Relaxed structures: Imma Ca3GeO(121) on Fm-3m CaF2(110)

1 cell of Ca3GeO(121) on 3 of CaF2(110), with [1-11] along [1-1-2]; the film is strained by +0.1% and −0.2% in the plane and +0.1% along its normal. The learned potential PET-MAD placed the film on the substrate, for up to three pairs of terminations. DFT then relaxed up to 6 Å on each side of the interface, with the rest of the substrate held and the rest of the film rigid, and the same atoms of each slab alone.

The interface (72 Ca, 60 F, 14 Ge and 14 O atoms), relaxed in r2SCAN+rVV10:
160
Lattice="3.8374 5.4269 0 -7.6747 5.4269 0 0 0 56" pbc="T T F"
F 0.003 1.426 7.316
F -3.834 4 7.324
F 0.003 4 7.324
F -3.835 6.853 7.316
F 0.003 6.853 7.316
F -3.834 9.427 7.324
Ca -1.916 2.713 7.504
Ca -5.753 8.14 7.504
Ca -1.916 8.14 7.504
Ca -7.673 5.427 9.175
Ca -3.836 5.427 9.175
Ca 0.001 5.427 9.175
F -5.754 4.078 9.28
F -1.916 4.078 9.28
F 1.921 4.078 9.28
F -5.754 6.775 9.279
F -1.917 6.775 9.279
F 1.921 6.775 9.279
F 0.001 1.355 11.162
Ca -1.918 2.713 11.198
Ca 1.919 2.713 11.198
F -3.836 4.071 11.163
F 0.001 4.071 11.163
F -3.836 6.782 11.162
F 0.001 6.782 11.162
Ca -1.918 8.14 11.198
F -3.836 9.498 11.163
Ca 0 0 13.092
F -1.919 1.357 13.092
F -5.756 4.07 13.092
F -1.919 4.07 13.092
F 1.919 4.07 13.092
Ca -3.837 5.427 13.092
Ca 0 5.427 13.092
F -5.756 6.784 13.092
F -1.919 6.784 13.092
F 0 1.357 15.011
Ca -1.919 2.713 15.011
Ca 1.919 2.713 15.011
F -3.837 4.07 15.011
F 0 4.07 15.011
F -3.837 6.784 15.011
F 0 6.784 15.011
Ca -1.919 8.14 15.011
F -3.837 9.497 15.011
Ca 0 0 16.929
F -1.919 1.357 16.929
F -5.756 4.07 16.929
F -1.919 4.07 16.929
F 1.919 4.07 16.929
Ca -3.837 5.427 16.929
Ca 0 5.427 16.929
F -5.756 6.784 16.929
F -1.919 6.784 16.929
F 0 1.357 18.848
Ca -1.919 2.713 18.848
Ca 1.919 2.713 18.848
F -3.837 4.07 18.848
F 0 4.07 18.848
F -3.837 6.784 18.848
F 0 6.784 18.848
Ca -1.919 8.14 18.848
F -3.837 9.497 18.848
F -1.911 4.061 20.771
F 1.923 4.08 20.751
Ca -7.666 5.424 20.779
Ca -3.837 5.426 20.752
Ca -0.008 5.429 20.783
F -5.762 6.792 20.771
F -1.908 6.779 20.756
F 1.914 6.772 20.75
F -1.929 9.5 20.758
Ca -1.92 2.668 22.643
Ca 1.922 2.757 22.645
F -3.873 4.041 22.635
F -3.799 6.808 22.636
F -0.03 1.357 22.705
F 0.035 4.07 22.712
F -0.011 6.755 22.711
Ca -1.919 8.138 22.719
F -3.831 9.524 22.708
F -1.957 4.118 24.415
F -5.712 6.723 24.409
Ca -3.834 5.42 24.499
F 1.825 6.744 24.635
F 2.021 4.097 24.657
Ca -0.049 5.378 24.71
Ca -7.626 5.474 24.691
F -1.872 6.824 24.673
F -1.969 9.449 24.668
Ca -2.357 2.915 26.253
Ca -5.308 7.902 26.258
Ca -1.908 8.143 26.762
O 0.114 6.835 27.292
O -3.94 9.39 27.316
Ge -3.845 5.4 27.493
Ge 0.001 2.695 27.686
Ca 1.911 5.384 27.805
Ca -6.532 5.406 28.834
Ca -1.176 5.432 28.828
Ca -3.121 2.669 29.283
Ca -4.482 8.088 29.278
Ca 0.06 2.76 30.64
O -1.927 4.062 30.753
Ge 1.912 5.413 30.778
O -5.727 6.741 30.754
Ge -1.908 8.122 30.799
Ca -3.878 5.33 30.934
Ca -6.924 5.395 32.268
Ca -0.867 5.517 32.266
Ca -2.641 2.697 32.546
Ca -4.859 7.997 32.548
Ca -1.822 8.224 33.938
Ge 0.027 2.686 34.073
Ge -3.818 5.4 34.06
O 0.022 6.757 34.069
O -3.815 9.471 34.069
Ca 1.865 5.291 34.203
Ca -1.154 5.396 35.596
Ca -6.609 5.517 35.594
Ca -2.926 2.571 35.876
Ca -4.545 8.125 35.874
Ca 0.111 2.798 37.266
O -1.882 4.045 37.398
Ge 1.952 5.401 37.389
O -5.72 6.758 37.397
Ge -1.878 8.114 37.401
Ca -3.877 5.291 37.532
Ca -6.896 5.397 38.924
Ca -0.839 5.518 38.922
Ca -2.613 2.699 39.202
Ca -4.831 7.999 39.204
Ca -1.794 8.225 40.594
Ge 0.055 2.688 40.73
Ge -3.79 5.401 40.717
O 0.05 6.759 40.725
O -3.787 9.473 40.725
Ca 1.893 5.292 40.86
Ca -6.581 5.519 42.25
Ca -1.126 5.397 42.252
Ca -2.898 2.572 42.532
Ca -4.517 8.127 42.53
Ca 0.13 2.783 43.959
O -1.878 4.023 44.018
Ge 1.98 5.401 44.036
O -5.67 6.77 44.017
Ge -1.854 8.114 44.042
Ca -3.847 5.295 44.128
Ca -6.826 5.367 45.47
Ca -0.837 5.52 45.465
Ca -4.746 8.012 45.948
Ca -2.672 2.699 45.95
Ge 0.099 2.687 47.205
Ge -3.76 5.373 47.218
Ca 1.955 5.322 47.435
O -0.093 6.493 47.395
Ca -1.799 8.152 47.355
O -3.596 9.707 47.39
Ca -1.253 4.894 48.584
Ca -6.281 5.888 48.579

The strained slab of Imma Ca3GeO(121) alone (42 Ca, 14 Ge and 14 O atoms), relaxed in r2SCAN+rVV10:
70
Lattice="3.8374 5.4269 0 -7.6747 5.4269 0 0 0 35.84" pbc="T T F"
Ca -2.499 3.181 6.734
Ca -5.146 7.599 6.735
Ca 1.902 5.365 7.947
O 0.174 6.996 7.929
Ca -1.89 8.145 7.883
O -3.993 9.221 7.93
Ge 0.012 2.692 8.108
Ge -3.84 5.386 8.118
Ca -1.048 5.373 9.369
Ca -6.672 5.46 9.375
Ca -2.938 2.569 9.834
Ca -4.636 8.16 9.832
Ca 0.074 2.76 11.196
O -1.877 4.053 11.293
Ge 1.926 5.393 11.255
O -5.764 6.727 11.292
Ge -1.905 8.105 11.266
Ca -3.873 5.314 11.36
Ca -6.915 5.38 12.788
Ca -0.859 5.502 12.786
Ca -2.632 2.683 13.066
Ca -4.851 7.982 13.068
Ca -1.813 8.209 14.458
Ge 0.035 2.672 14.594
Ge -3.81 5.385 14.581
O 0.03 6.743 14.589
O -3.807 9.457 14.59
Ca 1.874 5.276 14.724
Ca -1.145 5.381 16.116
Ca -6.601 5.503 16.114
Ca -2.918 2.556 16.396
Ca -4.537 8.11 16.394
Ca 0.12 2.783 17.786
O -1.874 4.03 17.918
Ge 1.96 5.386 17.909
O -5.712 6.743 17.918
Ge -1.869 8.099 17.922
Ca -3.868 5.277 18.052
Ca -6.888 5.382 19.444
Ca -0.831 5.504 19.442
Ca -2.604 2.684 19.722
Ca -4.822 7.984 19.724
Ca -1.785 8.211 21.114
Ge 0.063 2.673 21.25
Ge -3.782 5.387 21.237
O 0.058 6.744 21.246
O -3.779 9.458 21.246
Ca 1.902 5.277 21.38
Ca -1.117 5.383 22.772
Ca -6.573 5.504 22.77
Ca -2.89 2.558 23.053
Ca -4.509 8.112 23.05
Ca 0.139 2.768 24.479
O -1.869 4.008 24.538
O -5.662 6.755 24.537
Ca -3.838 5.28 24.649
Ge 1.988 5.386 24.557
Ge -1.845 8.099 24.562
Ca -6.818 5.352 25.991
Ca -0.828 5.506 25.986
Ca -2.663 2.684 26.471
Ca -4.737 7.997 26.469
Ge 0.107 2.672 27.726
Ge -3.752 5.359 27.738
O -0.085 6.478 27.915
Ca -1.791 8.137 27.875
O -3.588 9.692 27.91
Ca 1.964 5.308 27.955
Ca -1.244 4.879 29.105
Ca -6.273 5.874 29.099

The interface (72 Ca, 60 F, 14 Ge and 14 O atoms), relaxed in r2SCAN+rVV10:
160
Lattice="3.8374 5.4269 0 -7.6747 5.4269 0 0 0 56" pbc="T T F"
F 0.003 1.426 7.27
F -3.834 4 7.278
F 0.003 4 7.278
F -3.835 6.853 7.27
F 0.003 6.853 7.27
F -3.834 9.427 7.278
Ca -1.916 2.713 7.458
Ca -5.753 8.14 7.458
Ca -1.916 8.14 7.458
Ca -7.673 5.427 9.129
Ca -3.836 5.427 9.129
Ca 0.001 5.427 9.129
F -5.754 4.078 9.234
F -1.916 4.078 9.234
F 1.921 4.078 9.234
F -5.754 6.775 9.232
F -1.917 6.775 9.232
F 1.921 6.775 9.232
F 0.001 1.355 11.116
F -3.836 4.071 11.117
F 0.001 4.071 11.117
F -3.836 6.782 11.116
F 0.001 6.782 11.116
F -3.836 9.498 11.117
Ca -1.918 2.713 11.152
Ca 1.919 2.713 11.152
Ca -1.918 8.14 11.152
Ca 0 0 13.046
F -1.919 1.357 13.046
F -5.756 4.07 13.046
F -1.919 4.07 13.046
F 1.919 4.07 13.046
Ca -3.837 5.427 13.046
Ca 0 5.427 13.046
F -5.756 6.784 13.046
F -1.919 6.784 13.046
F 0 1.357 14.964
Ca -1.919 2.713 14.964
Ca 1.919 2.713 14.964
F -3.837 4.07 14.964
F 0 4.07 14.964
F -3.837 6.784 14.964
F 0 6.784 14.964
Ca -1.919 8.14 14.964
F -3.837 9.497 14.964
Ca 0 0 16.883
F -1.919 1.357 16.883
F -5.756 4.07 16.883
F -1.919 4.07 16.883
F 1.919 4.07 16.883
Ca -3.837 5.427 16.883
Ca 0 5.427 16.883
F -5.756 6.784 16.883
F -1.919 6.784 16.883
F 0 1.357 18.802
Ca -1.919 2.713 18.802
Ca 1.919 2.713 18.802
F -3.837 4.07 18.802
F 0 4.07 18.802
F -3.837 6.784 18.802
F 0 6.784 18.802
Ca -1.919 8.14 18.802
F -3.837 9.497 18.802
F -1.913 4.063 20.723
F 1.924 4.081 20.703
Ca -7.666 5.424 20.735
Ca -3.837 5.428 20.706
Ca -0.008 5.431 20.735
F -5.762 6.792 20.723
F -1.908 6.782 20.712
F 1.914 6.775 20.704
F -1.929 9.5 20.712
Ca -1.918 2.673 22.593
Ca 1.918 2.757 22.594
F -3.873 4.047 22.593
F -3.8 6.811 22.592
F -0.033 1.357 22.658
F 0.033 4.074 22.659
F -0.008 6.76 22.665
Ca -1.918 8.142 22.672
F -3.828 9.524 22.665
F -1.953 4.136 24.362
F -5.723 6.723 24.362
Ca -3.835 5.431 24.459
F 2.008 4.103 24.59
F -1.873 6.833 24.63
F 1.832 6.754 24.591
F -1.963 9.457 24.626
Ca -0.046 5.392 24.659
Ca -7.63 5.465 24.659
Ca -2.33 2.932 26.194
Ca -5.341 7.923 26.195
Ca -1.909 8.166 26.704
O 0.12 6.879 27.254
O -3.956 9.409 27.25
Ge -3.85 5.424 27.466
Ge 0 2.733 27.672
Ca 1.899 5.408 27.783
Ca -6.569 5.395 28.906
Ca -1.163 5.515 28.906
Ca -3.128 2.784 29.144
Ca -4.483 8.041 29.138
Ca 0.054 2.798 30.617
O -1.96 4.073 30.737
O -5.709 6.802 30.736
Ge 1.949 5.426 30.755
Ge -1.899 8.134 30.765
Ca -3.894 5.364 30.941
Ca -2.807 2.515 32.256
Ca -4.711 8.266 32.254
Ca -1.042 5.33 32.536
Ca -6.778 5.654 32.534
Ca -1.84 8.269 33.926
Ge -3.837 5.445 34.049
Ge -0.002 2.739 34.062
O 0 6.805 34.058
O -3.837 9.518 34.058
Ca 1.84 5.34 34.192
Ca -2.796 2.853 35.582
Ca -4.729 7.956 35.584
Ca -6.802 5.343 35.864
Ca -1.026 5.668 35.862
Ca 0.074 2.855 37.254
O -1.923 4.104 37.386
Ge 1.915 5.459 37.377
O -5.76 6.819 37.386
Ge -1.925 8.179 37.39
Ca -3.92 5.354 37.52
Ca -2.814 2.542 38.912
Ca -4.719 8.293 38.91
Ca -1.05 5.356 39.193
Ca -6.785 5.681 39.191
Ca -1.848 8.296 40.582
Ge -0.01 2.766 40.718
Ge -3.845 5.472 40.705
O -0.008 6.832 40.714
O -3.845 9.545 40.714
Ca 1.832 5.367 40.848
Ca -2.804 2.88 42.238
Ca -4.737 7.983 42.24
Ca -6.81 5.37 42.521
Ca -1.033 5.695 42.519
Ca 0.062 2.87 43.932
O -1.936 4.133 44.008
Ge 1.887 5.507 44.043
O -5.767 6.833 44.006
Ge -1.96 8.211 44.049
Ca -3.925 5.371 44.112
Ca -6.876 5.542 45.601
Ca -0.961 5.534 45.599
Ca -2.788 2.718 45.818
Ca -4.777 8.166 45.812
Ge 0.007 2.791 47.187
Ge -3.853 5.476 47.194
Ca -1.88 8.257 47.42
Ca 1.867 5.408 47.514
O -0.201 6.561 47.462
O -3.665 9.837 47.457
Ca -1.391 4.944 48.632
Ca -6.333 6.053 48.623

The strained slab of Imma Ca3GeO(121) alone (42 Ca, 14 Ge and 14 O atoms), relaxed in r2SCAN+rVV10:
70
Lattice="3.8374 5.4269 0 -7.6747 5.4269 0 0 0 35.84" pbc="T T F"
Ca -2.464 3.265 6.672
Ca -5.186 7.595 6.673
Ca -1.892 8.197 7.797
Ca 1.891 5.402 7.883
O 0.184 7.063 7.855
O -4.015 9.237 7.855
Ge 0.01 2.734 8.109
Ge -3.844 5.425 8.114
Ca -6.727 5.446 9.487
Ca -1.027 5.489 9.481
Ca -2.904 2.686 9.695
Ca -4.675 8.123 9.691
Ca 0.067 2.818 11.192
Ge 1.948 5.428 11.227
Ge -1.899 8.134 11.242
O -1.909 4.077 11.292
O -5.756 6.801 11.293
Ca -3.894 5.358 11.371
Ca -2.805 2.515 12.788
Ca -4.709 8.266 12.786
Ca -1.04 5.329 13.068
Ca -6.776 5.654 13.066
Ca -1.839 8.268 14.458
Ge -0.001 2.738 14.593
Ge -3.836 5.445 14.58
O 0.002 6.805 14.589
O -3.836 9.517 14.589
Ca 1.842 5.34 14.723
Ca -2.794 2.852 16.114
Ca -4.727 7.955 16.116
Ca -6.8 5.343 16.396
Ca -1.024 5.667 16.394
Ca 0.076 2.855 17.786
O -1.921 4.104 17.917
Ge 1.917 5.458 17.908
O -5.758 6.818 17.917
Ge -1.923 8.179 17.921
Ca -3.918 5.353 18.052
Ca -2.813 2.542 19.444
Ca -4.717 8.293 19.442
Ca -1.048 5.356 19.724
Ca -6.784 5.681 19.722
Ca -1.847 8.295 21.114
Ge -0.009 2.765 21.25
Ge -3.844 5.471 21.236
O -0.006 6.832 21.245
O -3.844 9.544 21.245
Ca 1.834 5.367 21.38
Ca -2.802 2.879 22.77
Ca -4.735 7.982 22.772
Ca -6.808 5.369 23.052
Ca -1.032 5.694 23.05
Ca 0.064 2.87 24.463
O -1.934 4.133 24.54
O -5.765 6.833 24.537
Ca -3.923 5.371 24.644
Ge 1.889 5.506 24.575
Ge -1.958 8.21 24.581
Ca -6.874 5.541 26.132
Ca -0.959 5.534 26.131
Ca -4.776 8.166 26.343
Ca -2.787 2.717 26.35
Ge 0.009 2.79 27.718
Ge -3.852 5.475 27.726
Ca 1.869 5.408 28.046
O -0.2 6.561 27.993
Ca -1.878 8.257 27.951
O -3.663 9.837 27.989
Ca -1.39 4.943 29.163
Ca -6.331 6.053 29.154
